Relaxed structures from a DFT study of Ir(CH2CHCH2)(CO)3 adsorbed on Ir(111)

They can include metastable forms and reference structures, such as a clean host or a free molecule. Learned potentials proposed many of the starting structures, and made any amorphous part.

A slab (C6H5Ir151O3), relaxed in rev-vdW-DF2 with the first 100 atoms held:
165
Lattice="13.643 0 0 -6.8215 11.8152 0 0 0 30" pbc="T T F"
Ir 1.364 0.788 6
Ir 4.093 0.788 6
Ir 6.821 0.788 6
Ir 9.55 0.788 6
Ir 12.279 0.788 6
Ir 0 3.151 6
Ir 2.729 3.151 6
Ir 5.457 3.151 6
Ir 8.186 3.151 6
Ir 10.914 3.151 6
Ir -1.364 5.514 6
Ir 1.364 5.514 6
Ir 4.093 5.514 6
Ir 6.822 5.514 6
Ir 9.55 5.514 6
Ir -2.729 7.877 6
Ir 0 7.877 6
Ir 2.729 7.877 6
Ir 5.457 7.877 6
Ir 8.186 7.877 6
Ir -4.093 10.24 6
Ir -1.364 10.24 6
Ir 1.364 10.24 6
Ir 4.093 10.24 6
Ir 6.822 10.24 6
Ir 0 0 8.228
Ir 2.729 0 8.228
Ir 5.457 0 8.228
Ir 8.186 0 8.228
Ir 10.914 0 8.228
Ir -1.364 2.363 8.228
Ir 1.364 2.363 8.228
Ir 4.093 2.363 8.228
Ir 6.822 2.363 8.228
Ir 9.55 2.363 8.228
Ir -2.729 4.726 8.228
Ir 0 4.726 8.228
Ir 2.729 4.726 8.228
Ir 5.457 4.726 8.228
Ir 8.186 4.726 8.228
Ir -4.093 7.089 8.228
Ir -1.364 7.089 8.228
Ir 1.364 7.089 8.228
Ir 4.093 7.089 8.228
Ir 6.821 7.089 8.228
Ir -5.457 9.452 8.228
Ir -2.729 9.452 8.228
Ir 0 9.452 8.228
Ir 2.729 9.452 8.228
Ir 5.457 9.452 8.228
Ir 0 1.575 10.456
Ir 2.729 1.575 10.456
Ir 5.457 1.575 10.456
Ir 8.186 1.575 10.456
Ir 10.914 1.575 10.456
Ir -1.364 3.938 10.456
Ir 1.364 3.938 10.456
Ir 4.093 3.938 10.456
Ir 6.822 3.938 10.456
Ir 9.55 3.938 10.456
Ir -2.729 6.301 10.456
Ir 0 6.301 10.456
Ir 2.729 6.301 10.456
Ir 5.457 6.301 10.456
Ir 8.186 6.301 10.456
Ir -4.093 8.665 10.456
Ir -1.364 8.665 10.456
Ir 1.364 8.665 10.456
Ir 4.093 8.665 10.456
Ir 6.821 8.665 10.456
Ir -5.457 11.027 10.456
Ir -2.729 11.027 10.456
Ir 0 11.027 10.456
Ir 2.729 11.027 10.456
Ir 5.457 11.027 10.456
Ir 1.364 0.788 12.684
Ir 4.093 0.788 12.684
Ir 6.821 0.788 12.684
Ir 9.55 0.788 12.684
Ir 12.279 0.788 12.684
Ir 0 3.151 12.684
Ir 2.729 3.151 12.684
Ir 5.457 3.151 12.684
Ir 8.186 3.151 12.684
Ir 10.914 3.151 12.684
Ir -1.364 5.514 12.684
Ir 1.364 5.514 12.684
Ir 4.093 5.514 12.684
Ir 6.822 5.514 12.684
Ir 9.55 5.514 12.684
Ir -2.729 7.877 12.684
Ir 0 7.877 12.684
Ir 2.729 7.877 12.684
Ir 5.457 7.877 12.684
Ir 8.186 7.877 12.684
Ir -4.093 10.24 12.684
Ir -1.364 10.24 12.684
Ir 1.364 10.24 12.684
Ir 4.093 10.24 12.684
Ir 6.822 10.24 12.684
Ir 0.007 0.005 14.897
Ir 2.728 0.016 14.915
Ir -1.359 2.365 14.894
Ir 1.37 2.381 14.932
Ir 4.076 2.358 14.912
Ir 6.818 2.357 14.899
Ir 9.551 2.357 14.894
Ir -2.721 4.724 14.89
Ir 0.016 4.732 14.948
Ir 2.715 4.732 14.941
Ir 5.452 4.722 14.895
Ir 8.187 4.723 14.891
Ir -4.087 7.091 14.892
Ir -1.351 7.081 14.92
Ir 1.366 7.078 14.912
Ir 4.085 7.082 14.912
Ir 6.823 7.091 14.889
Ir 0.009 9.438 14.906
Ir 2.722 9.437 14.907
Ir 5.458 9.449 14.896
Ir -5.452 9.46 14.89
Ir -2.726 9.452 14.904
Ir -1.367 11.81 14.896
Ir 1.365 11.808 14.9
Ir 4.093 11.807 14.893
Ir -0.034 1.551 17.066
Ir 5.477 1.557 17.079
Ir 8.184 1.568 17.081
Ir 10.898 1.557 17.08
Ir -1.407 3.887 17.07
Ir 4.144 3.908 17.063
Ir 6.842 3.929 17.078
Ir 9.537 3.927 17.079
Ir -2.791 6.303 17.059
Ir 5.528 6.314 17.058
Ir 8.189 6.301 17.076
Ir -4.106 8.669 17.079
Ir -1.377 8.692 17.081
Ir 1.36 8.664 17.109
Ir 4.116 8.692 17.073
Ir 6.837 8.673 17.079
Ir -5.462 11.019 17.078
Ir -2.729 11.027 17.082
Ir 0.002 11.016 17.086
Ir 2.726 11.017 17.085
Ir 5.456 11.025 17.084
Ir 2.732 1.592 17.195
Ir -0.155 6.288 17.233
Ir 2.884 6.303 17.218
Ir 1.364 3.921 17.281
C 3.412 6.153 19.206
C 2.487 2.087 19.261
C -0.641 6.024 19.252
H 0.417 2.691 19.423
C 1.424 3.138 19.361
Ir 1.385 6.074 19.356
H 2.197 1.135 19.733
H 3.457 2.426 19.655
O -1.627 5.962 19.899
O 4.401 6.142 19.857
C 1.582 4.215 20.389
H 2.57 4.209 20.868
C 1.371 7.042 20.959
H 0.791 4.18 21.15
O 1.36 7.69 21.913

A slab (C6H5Ir151O3), relaxed in rev-vdW-DF2 with the first 100 atoms held:
165
Lattice="13.643 0 0 -6.8215 11.8152 0 0 0 30" pbc="T T F"
Ir 1.364 0.788 6
Ir 4.093 0.788 6
Ir 6.821 0.788 6
Ir 9.55 0.788 6
Ir 12.279 0.788 6
Ir 0 3.151 6
Ir 2.729 3.151 6
Ir 5.457 3.151 6
Ir 8.186 3.151 6
Ir 10.914 3.151 6
Ir -1.364 5.514 6
Ir 1.364 5.514 6
Ir 4.093 5.514 6
Ir 6.822 5.514 6
Ir 9.55 5.514 6
Ir -2.729 7.877 6
Ir 0 7.877 6
Ir 2.729 7.877 6
Ir 5.457 7.877 6
Ir 8.186 7.877 6
Ir -4.093 10.24 6
Ir -1.364 10.24 6
Ir 1.364 10.24 6
Ir 4.093 10.24 6
Ir 6.822 10.24 6
Ir 0 0 8.228
Ir 2.729 0 8.228
Ir 5.457 0 8.228
Ir 8.186 0 8.228
Ir 10.914 0 8.228
Ir -1.364 2.363 8.228
Ir 1.364 2.363 8.228
Ir 4.093 2.363 8.228
Ir 6.822 2.363 8.228
Ir 9.55 2.363 8.228
Ir -2.729 4.726 8.228
Ir 0 4.726 8.228
Ir 2.729 4.726 8.228
Ir 5.457 4.726 8.228
Ir 8.186 4.726 8.228
Ir -4.093 7.089 8.228
Ir -1.364 7.089 8.228
Ir 1.364 7.089 8.228
Ir 4.093 7.089 8.228
Ir 6.821 7.089 8.228
Ir -5.457 9.452 8.228
Ir -2.729 9.452 8.228
Ir 0 9.452 8.228
Ir 2.729 9.452 8.228
Ir 5.457 9.452 8.228
Ir 0 1.575 10.456
Ir 2.729 1.575 10.456
Ir 5.457 1.575 10.456
Ir 8.186 1.575 10.456
Ir 10.914 1.575 10.456
Ir -1.364 3.938 10.456
Ir 1.364 3.938 10.456
Ir 4.093 3.938 10.456
Ir 6.822 3.938 10.456
Ir 9.55 3.938 10.456
Ir -2.729 6.301 10.456
Ir 0 6.301 10.456
Ir 2.729 6.301 10.456
Ir 5.457 6.301 10.456
Ir 8.186 6.301 10.456
Ir -4.093 8.665 10.456
Ir -1.364 8.665 10.456
Ir 1.364 8.665 10.456
Ir 4.093 8.665 10.456
Ir 6.821 8.665 10.456
Ir -5.457 11.027 10.456
Ir -2.729 11.027 10.456
Ir 0 11.027 10.456
Ir 2.729 11.027 10.456
Ir 5.457 11.027 10.456
Ir 1.364 0.788 12.684
Ir 4.093 0.788 12.684
Ir 6.821 0.788 12.684
Ir 9.55 0.788 12.684
Ir 12.279 0.788 12.684
Ir 0 3.151 12.684
Ir 2.729 3.151 12.684
Ir 5.457 3.151 12.684
Ir 8.186 3.151 12.684
Ir 10.914 3.151 12.684
Ir -1.364 5.514 12.684
Ir 1.364 5.514 12.684
Ir 4.093 5.514 12.684
Ir 6.822 5.514 12.684
Ir 9.55 5.514 12.684
Ir -2.729 7.877 12.684
Ir 0 7.877 12.684
Ir 2.729 7.877 12.684
Ir 5.457 7.877 12.684
Ir 8.186 7.877 12.684
Ir -4.093 10.24 12.684
Ir -1.364 10.24 12.684
Ir 1.364 10.24 12.684
Ir 4.093 10.24 12.684
Ir 6.822 10.24 12.684
Ir -1.36 2.363 14.893
Ir 1.366 2.366 14.9
Ir 4.091 2.365 14.899
Ir 6.818 2.362 14.897
Ir 9.549 2.362 14.894
Ir -2.723 4.73 14.893
Ir 0.002 4.734 14.914
Ir 2.721 4.738 14.911
Ir 5.452 4.727 14.898
Ir 8.184 4.727 14.896
Ir -4.084 7.089 14.895
Ir 1.366 7.087 14.916
Ir 4.078 7.085 14.912
Ir 6.818 7.088 14.898
Ir -2.705 9.438 14.925
Ir 2.726 9.446 14.909
Ir 5.454 9.449 14.898
Ir -5.449 9.45 14.896
Ir -6.815 11.813 14.888
Ir -4.086 11.808 14.897
Ir -1.36 11.805 14.897
Ir 1.363 11.806 14.899
Ir 4.095 11.812 14.894
Ir -1.338 7.089 14.956
Ir 0.011 9.428 14.956
Ir -0.004 1.561 17.08
Ir 2.727 1.565 17.084
Ir 5.451 1.585 17.085
Ir 8.177 1.589 17.082
Ir 10.915 1.579 17.078
Ir -1.398 3.892 17.065
Ir 1.377 3.887 17.075
Ir 4.091 3.94 17.084
Ir 6.819 3.938 17.081
Ir 9.531 3.931 17.081
Ir -2.782 6.282 17.07
Ir 5.452 6.297 17.084
Ir 8.171 6.298 17.084
Ir -4.117 8.661 17.073
Ir 4.151 8.671 17.074
Ir 6.828 8.669 17.082
Ir -5.458 11.026 17.079
Ir -2.734 11.047 17.078
Ir 5.469 11.038 17.078
Ir -0.018 11.068 17.083
Ir 2.753 11.09 17.064
Ir 2.749 6.28 17.154
Ir -1.398 8.667 17.236
Ir 1.402 8.776 17.205
Ir -0.072 6.218 17.26
C 2.175 9.033 19.118
C -0.157 5.714 19.176
Ir 1.402 7.168 19.318
C -1.614 8.535 19.395
H -2.274 9.392 19.61
H -2.135 7.602 19.65
O 2.612 9.916 19.783
O -0.753 5.07 19.966
C -0.366 8.714 20.146
H 0.081 9.708 20.053
C 2.513 6.319 20.56
C 0.17 7.869 21.126
O 3.242 5.801 21.29
H -0.394 7.001 21.472
H 0.881 8.294 21.837

A slab (C6H5Ir151O3), relaxed in rev-vdW-DF2 with the first 100 atoms held:
165
Lattice="13.643 0 0 -6.8215 11.8152 0 0 0 30" pbc="T T F"
Ir 1.364 0.788 6
Ir 4.093 0.788 6
Ir 6.821 0.788 6
Ir 9.55 0.788 6
Ir 12.279 0.788 6
Ir 0 3.151 6
Ir 2.729 3.151 6
Ir 5.457 3.151 6
Ir 8.186 3.151 6
Ir 10.914 3.151 6
Ir -1.364 5.514 6
Ir 1.364 5.514 6
Ir 4.093 5.514 6
Ir 6.822 5.514 6
Ir 9.55 5.514 6
Ir -2.729 7.877 6
Ir 0 7.877 6
Ir 2.729 7.877 6
Ir 5.457 7.877 6
Ir 8.186 7.877 6
Ir -4.093 10.24 6
Ir -1.364 10.24 6
Ir 1.364 10.24 6
Ir 4.093 10.24 6
Ir 6.822 10.24 6
Ir 0 0 8.228
Ir 2.729 0 8.228
Ir 5.457 0 8.228
Ir 8.186 0 8.228
Ir 10.914 0 8.228
Ir -1.364 2.363 8.228
Ir 1.364 2.363 8.228
Ir 4.093 2.363 8.228
Ir 6.822 2.363 8.228
Ir 9.55 2.363 8.228
Ir -2.729 4.726 8.228
Ir 0 4.726 8.228
Ir 2.729 4.726 8.228
Ir 5.457 4.726 8.228
Ir 8.186 4.726 8.228
Ir -4.093 7.089 8.228
Ir -1.364 7.089 8.228
Ir 1.364 7.089 8.228
Ir 4.093 7.089 8.228
Ir 6.821 7.089 8.228
Ir -5.457 9.452 8.228
Ir -2.729 9.452 8.228
Ir 0 9.452 8.228
Ir 2.729 9.452 8.228
Ir 5.457 9.452 8.228
Ir 0 1.575 10.456
Ir 2.729 1.575 10.456
Ir 5.457 1.575 10.456
Ir 8.186 1.575 10.456
Ir 10.914 1.575 10.456
Ir -1.364 3.938 10.456
Ir 1.364 3.938 10.456
Ir 4.093 3.938 10.456
Ir 6.822 3.938 10.456
Ir 9.55 3.938 10.456
Ir -2.729 6.301 10.456
Ir 0 6.301 10.456
Ir 2.729 6.301 10.456
Ir 5.457 6.301 10.456
Ir 8.186 6.301 10.456
Ir -4.093 8.665 10.456
Ir -1.364 8.665 10.456
Ir 1.364 8.665 10.456
Ir 4.093 8.665 10.456
Ir 6.821 8.665 10.456
Ir -5.457 11.027 10.456
Ir -2.729 11.027 10.456
Ir 0 11.027 10.456
Ir 2.729 11.027 10.456
Ir 5.457 11.027 10.456
Ir 1.364 0.788 12.684
Ir 4.093 0.788 12.684
Ir 6.821 0.788 12.684
Ir 9.55 0.788 12.684
Ir 12.279 0.788 12.684
Ir 0 3.151 12.684
Ir 2.729 3.151 12.684
Ir 5.457 3.151 12.684
Ir 8.186 3.151 12.684
Ir 10.914 3.151 12.684
Ir -1.364 5.514 12.684
Ir 1.364 5.514 12.684
Ir 4.093 5.514 12.684
Ir 6.822 5.514 12.684
Ir 9.55 5.514 12.684
Ir -2.729 7.877 12.684
Ir 0 7.877 12.684
Ir 2.729 7.877 12.684
Ir 5.457 7.877 12.684
Ir 8.186 7.877 12.684
Ir -4.093 10.24 12.684
Ir -1.364 10.24 12.684
Ir 1.364 10.24 12.684
Ir 4.093 10.24 12.684
Ir 6.822 10.24 12.684
Ir 0.006 0.001 14.894
Ir 10.907 -0.001 14.898
Ir 6.824 2.344 14.919
Ir -1.361 2.363 14.895
Ir 1.374 2.36 14.898
Ir 4.106 2.353 14.907
Ir 9.539 2.352 14.915
Ir -2.726 4.721 14.894
Ir 0.007 4.731 14.891
Ir 2.733 4.725 14.897
Ir 5.464 4.718 14.899
Ir 8.187 4.716 14.897
Ir -4.089 7.09 14.897
Ir -1.358 7.1 14.906
Ir 1.367 7.1 14.912
Ir 4.09 7.09 14.894
Ir 6.825 7.087 14.896
Ir -5.447 9.454 14.895
Ir -2.72 9.471 14.912
Ir 0.002 9.46 14.915
Ir 2.715 9.454 14.909
Ir 5.457 9.452 14.895
Ir -4.079 11.808 14.907
Ir 1.349 11.811 14.941
Ir -1.359 11.798 14.961
Ir 0.007 1.58 17.078
Ir 2.723 1.607 17.073
Ir 5.422 1.602 17.105
Ir 10.96 1.581 17.071
Ir -1.354 3.943 17.08
Ir 1.363 3.941 17.079
Ir 4.093 3.95 17.082
Ir 6.819 3.97 17.085
Ir 9.57 3.972 17.072
Ir -2.726 6.293 17.083
Ir -0.003 6.287 17.077
Ir 2.74 6.29 17.077
Ir 5.458 6.303 17.081
Ir 8.186 6.302 17.081
Ir -4.114 8.634 17.074
Ir -1.378 8.625 17.064
Ir 4.114 8.654 17.074
Ir 6.82 8.664 17.08
Ir -5.5 11.024 17.07
Ir 2.775 11.024 17.071
Ir 5.467 11.028 17.08
Ir 8.261 1.612 17.237
Ir 1.391 8.665 17.165
Ir -2.773 11.024 17.311
Ir 0.021 10.978 17.289
C -3.091 10.976 19.126
C 8.489 1.778 19.224
C 1.209 9.075 19.238
Ir 6.644 1.011 19.331
H -0.908 9.41 19.315
C 0.036 9.991 19.331
H 2.136 9.526 19.621
H 1.033 8.099 19.72
O 9.273 2.102 20.051
O -3.311 10.931 20.264
C -0.007 11.037 20.387
C 5.955 1.989 20.759
H 0.953 11.159 20.918
H -0.827 10.907 21.106
O 5.487 2.633 21.598

A slab (C6H5Ir151O3), relaxed in rev-vdW-DF2 with the first 100 atoms held:
165
Lattice="13.643 0 0 -6.8215 11.8152 0 0 0 30" pbc="T T F"
Ir 1.364 0.788 6
Ir 4.093 0.788 6
Ir 6.821 0.788 6
Ir 9.55 0.788 6
Ir 12.279 0.788 6
Ir 0 3.151 6
Ir 2.729 3.151 6
Ir 5.457 3.151 6
Ir 8.186 3.151 6
Ir 10.914 3.151 6
Ir -1.364 5.514 6
Ir 1.364 5.514 6
Ir 4.093 5.514 6
Ir 6.822 5.514 6
Ir 9.55 5.514 6
Ir -2.729 7.877 6
Ir 0 7.877 6
Ir 2.729 7.877 6
Ir 5.457 7.877 6
Ir 8.186 7.877 6
Ir -4.093 10.24 6
Ir -1.364 10.24 6
Ir 1.364 10.24 6
Ir 4.093 10.24 6
Ir 6.822 10.24 6
Ir 0 0 8.228
Ir 2.729 0 8.228
Ir 5.457 0 8.228
Ir 8.186 0 8.228
Ir 10.914 0 8.228
Ir -1.364 2.363 8.228
Ir 1.364 2.363 8.228
Ir 4.093 2.363 8.228
Ir 6.822 2.363 8.228
Ir 9.55 2.363 8.228
Ir -2.729 4.726 8.228
Ir 0 4.726 8.228
Ir 2.729 4.726 8.228
Ir 5.457 4.726 8.228
Ir 8.186 4.726 8.228
Ir -4.093 7.089 8.228
Ir -1.364 7.089 8.228
Ir 1.364 7.089 8.228
Ir 4.093 7.089 8.228
Ir 6.821 7.089 8.228
Ir -5.457 9.452 8.228
Ir -2.729 9.452 8.228
Ir 0 9.452 8.228
Ir 2.729 9.452 8.228
Ir 5.457 9.452 8.228
Ir 0 1.575 10.456
Ir 2.729 1.575 10.456
Ir 5.457 1.575 10.456
Ir 8.186 1.575 10.456
Ir 10.914 1.575 10.456
Ir -1.364 3.938 10.456
Ir 1.364 3.938 10.456
Ir 4.093 3.938 10.456
Ir 6.822 3.938 10.456
Ir 9.55 3.938 10.456
Ir -2.729 6.301 10.456
Ir 0 6.301 10.456
Ir 2.729 6.301 10.456
Ir 5.457 6.301 10.456
Ir 8.186 6.301 10.456
Ir -4.093 8.665 10.456
Ir -1.364 8.665 10.456
Ir 1.364 8.665 10.456
Ir 4.093 8.665 10.456
Ir 6.821 8.665 10.456
Ir -5.457 11.027 10.456
Ir -2.729 11.027 10.456
Ir 0 11.027 10.456
Ir 2.729 11.027 10.456
Ir 5.457 11.027 10.456
Ir 1.364 0.788 12.684
Ir 4.093 0.788 12.684
Ir 6.821 0.788 12.684
Ir 9.55 0.788 12.684
Ir 12.279 0.788 12.684
Ir 0 3.151 12.684
Ir 2.729 3.151 12.684
Ir 5.457 3.151 12.684
Ir 8.186 3.151 12.684
Ir 10.914 3.151 12.684
Ir -1.364 5.514 12.684
Ir 1.364 5.514 12.684
Ir 4.093 5.514 12.684
Ir 6.822 5.514 12.684
Ir 9.55 5.514 12.684
Ir -2.729 7.877 12.684
Ir 0 7.877 12.684
Ir 2.729 7.877 12.684
Ir 5.457 7.877 12.684
Ir 8.186 7.877 12.684
Ir -4.093 10.24 12.684
Ir -1.364 10.24 12.684
Ir 1.364 10.24 12.684
Ir 4.093 10.24 12.684
Ir 6.822 10.24 12.684
Ir 0.004 0.003 14.9
Ir 2.728 0.003 14.897
Ir -1.354 2.368 14.901
Ir 1.364 2.384 14.928
Ir 4.089 2.366 14.896
Ir 6.824 2.361 14.894
Ir 9.556 2.361 14.898
Ir -2.713 4.724 14.9
Ir 0.019 4.734 14.938
Ir 2.716 4.733 14.927
Ir 5.453 4.728 14.896
Ir 8.191 4.725 14.892
Ir -4.087 7.088 14.893
Ir -1.348 7.08 14.92
Ir 1.367 7.069 14.938
Ir 4.075 7.079 14.928
Ir 6.818 7.088 14.896
Ir -2.725 9.447 14.893
Ir 0.01 9.44 14.9
Ir 2.729 9.44 14.901
Ir 5.457 9.447 14.9
Ir -5.456 9.452 14.889
Ir -1.361 11.812 14.892
Ir 1.368 11.811 14.898
Ir 4.097 11.813 14.895
Ir -0.018 1.549 17.082
Ir 2.749 1.537 17.066
Ir 5.471 1.565 17.077
Ir 8.188 1.574 17.079
Ir 10.91 1.566 17.084
Ir -1.398 3.905 17.085
Ir 4.146 3.907 17.068
Ir 6.837 3.931 17.077
Ir 9.546 3.933 17.083
Ir -2.778 6.293 17.06
Ir 5.502 6.303 17.066
Ir 8.188 6.303 17.079
Ir -4.102 8.67 17.077
Ir -1.381 8.712 17.061
Ir 1.376 8.71 17.085
Ir 4.107 8.693 17.081
Ir 6.833 8.668 17.08
Ir -5.455 11.015 17.08
Ir -2.729 11.025 17.079
Ir 0.003 11.034 17.083
Ir 2.734 11.036 17.084
Ir 5.458 11.027 17.085
Ir 1.385 3.86 17.301
Ir 2.808 6.323 17.298
Ir -0.092 6.354 17.28
C -0.564 6.619 19.135
C 1.769 3.511 19.212
C 3.306 6.165 19.208
Ir 1.339 5.532 19.48
O 2.08 2.657 19.973
O 4.201 6.322 19.968
O -1.304 7.04 19.951
C 0.342 4.738 21.276
C 1.528 6.816 21.259
H 2.447 7.396 21.34
H 0.311 3.652 21.37
H -0.612 5.256 21.385
H 0.598 7.375 21.369
C 1.546 5.43 21.608
H 2.45 4.918 21.943

A slab (C6H5Ir151O3), relaxed in rev-vdW-DF2 with the first 100 atoms held:
165
Lattice="13.643 0 0 -6.8215 11.8152 0 0 0 30" pbc="T T F"
Ir 1.364 0.788 6
Ir 4.093 0.788 6
Ir 6.821 0.788 6
Ir 9.55 0.788 6
Ir 12.279 0.788 6
Ir 0 3.151 6
Ir 2.729 3.151 6
Ir 5.457 3.151 6
Ir 8.186 3.151 6
Ir 10.914 3.151 6
Ir -1.364 5.514 6
Ir 1.364 5.514 6
Ir 4.093 5.514 6
Ir 6.822 5.514 6
Ir 9.55 5.514 6
Ir -2.729 7.877 6
Ir 0 7.877 6
Ir 2.729 7.877 6
Ir 5.457 7.877 6
Ir 8.186 7.877 6
Ir -4.093 10.24 6
Ir -1.364 10.24 6
Ir 1.364 10.24 6
Ir 4.093 10.24 6
Ir 6.822 10.24 6
Ir 0 0 8.228
Ir 2.729 0 8.228
Ir 5.457 0 8.228
Ir 8.186 0 8.228
Ir 10.914 0 8.228
Ir -1.364 2.363 8.228
Ir 1.364 2.363 8.228
Ir 4.093 2.363 8.228
Ir 6.822 2.363 8.228
Ir 9.55 2.363 8.228
Ir -2.729 4.726 8.228
Ir 0 4.726 8.228
Ir 2.729 4.726 8.228
Ir 5.457 4.726 8.228
Ir 8.186 4.726 8.228
Ir -4.093 7.089 8.228
Ir -1.364 7.089 8.228
Ir 1.364 7.089 8.228
Ir 4.093 7.089 8.228
Ir 6.821 7.089 8.228
Ir -5.457 9.452 8.228
Ir -2.729 9.452 8.228
Ir 0 9.452 8.228
Ir 2.729 9.452 8.228
Ir 5.457 9.452 8.228
Ir 0 1.575 10.456
Ir 2.729 1.575 10.456
Ir 5.457 1.575 10.456
Ir 8.186 1.575 10.456
Ir 10.914 1.575 10.456
Ir -1.364 3.938 10.456
Ir 1.364 3.938 10.456
Ir 4.093 3.938 10.456
Ir 6.822 3.938 10.456
Ir 9.55 3.938 10.456
Ir -2.729 6.301 10.456
Ir 0 6.301 10.456
Ir 2.729 6.301 10.456
Ir 5.457 6.301 10.456
Ir 8.186 6.301 10.456
Ir -4.093 8.665 10.456
Ir -1.364 8.665 10.456
Ir 1.364 8.665 10.456
Ir 4.093 8.665 10.456
Ir 6.821 8.665 10.456
Ir -5.457 11.027 10.456
Ir -2.729 11.027 10.456
Ir 0 11.027 10.456
Ir 2.729 11.027 10.456
Ir 5.457 11.027 10.456
Ir 1.364 0.788 12.684
Ir 4.093 0.788 12.684
Ir 6.821 0.788 12.684
Ir 9.55 0.788 12.684
Ir 12.279 0.788 12.684
Ir 0 3.151 12.684
Ir 2.729 3.151 12.684
Ir 5.457 3.151 12.684
Ir 8.186 3.151 12.684
Ir 10.914 3.151 12.684
Ir -1.364 5.514 12.684
Ir 1.364 5.514 12.684
Ir 4.093 5.514 12.684
Ir 6.822 5.514 12.684
Ir 9.55 5.514 12.684
Ir -2.729 7.877 12.684
Ir 0 7.877 12.684
Ir 2.729 7.877 12.684
Ir 5.457 7.877 12.684
Ir 8.186 7.877 12.684
Ir -4.093 10.24 12.684
Ir -1.364 10.24 12.684
Ir 1.364 10.24 12.684
Ir 4.093 10.24 12.684
Ir 6.822 10.24 12.684
Ir 0.004 0.004 14.9
Ir 10.914 0 14.897
Ir -1.357 2.368 14.902
Ir 1.365 2.381 14.922
Ir 4.09 2.363 14.898
Ir 6.825 2.361 14.895
Ir 9.554 2.364 14.902
Ir -2.718 4.724 14.894
Ir 0.015 4.725 14.921
Ir 2.722 4.73 14.922
Ir 5.455 4.728 14.898
Ir 8.193 4.727 14.894
Ir -4.077 7.085 14.9
Ir -1.358 7.085 14.916
Ir 1.372 7.077 14.921
Ir 4.078 7.079 14.922
Ir 6.824 7.088 14.903
Ir -5.453 9.45 14.895
Ir -2.717 9.441 14.9
Ir 0.007 9.444 14.894
Ir 2.728 9.444 14.902
Ir 5.455 9.447 14.9
Ir -4.091 11.814 14.903
Ir -1.362 11.808 14.894
Ir 1.366 11.811 14.902
Ir 2.749 1.547 17.073
Ir -0.022 1.554 17.082
Ir 5.466 1.57 17.079
Ir 8.186 1.575 17.082
Ir 10.909 1.569 17.085
Ir -1.395 3.92 17.082
Ir 4.138 3.912 17.071
Ir 6.83 3.934 17.079
Ir 9.548 3.947 17.085
Ir -0.004 6.304 17.078
Ir 5.492 6.298 17.073
Ir 8.174 6.293 17.083
Ir -4.138 8.691 17.087
Ir 1.365 8.7 17.082
Ir 4.1 8.694 17.082
Ir 6.821 8.671 17.08
Ir -5.463 11.025 17.08
Ir -2.727 11.042 17.083
Ir -0.009 11.025 17.085
Ir 2.731 11.035 17.085
Ir 5.452 11.03 17.086
Ir -2.747 6.294 17.182
Ir -1.367 8.684 17.182
Ir 1.362 3.872 17.296
Ir 2.784 6.337 17.296
C -2.287 7.621 18.664
C 1.568 3.639 19.256
Ir 1.132 5.647 19.347
C 3.089 6.276 19.256
O -2.367 7.668 19.85
O 1.816 2.869 20.118
O 3.879 6.446 20.118
H -1.271 5.585 20.484
H -0.017 7.759 20.485
C -0.357 5.115 20.86
C 0.847 7.203 20.861
H -0.434 4.064 21.146
H 1.717 7.796 21.146
C 0.646 5.927 21.456
H 1.384 5.5 22.14
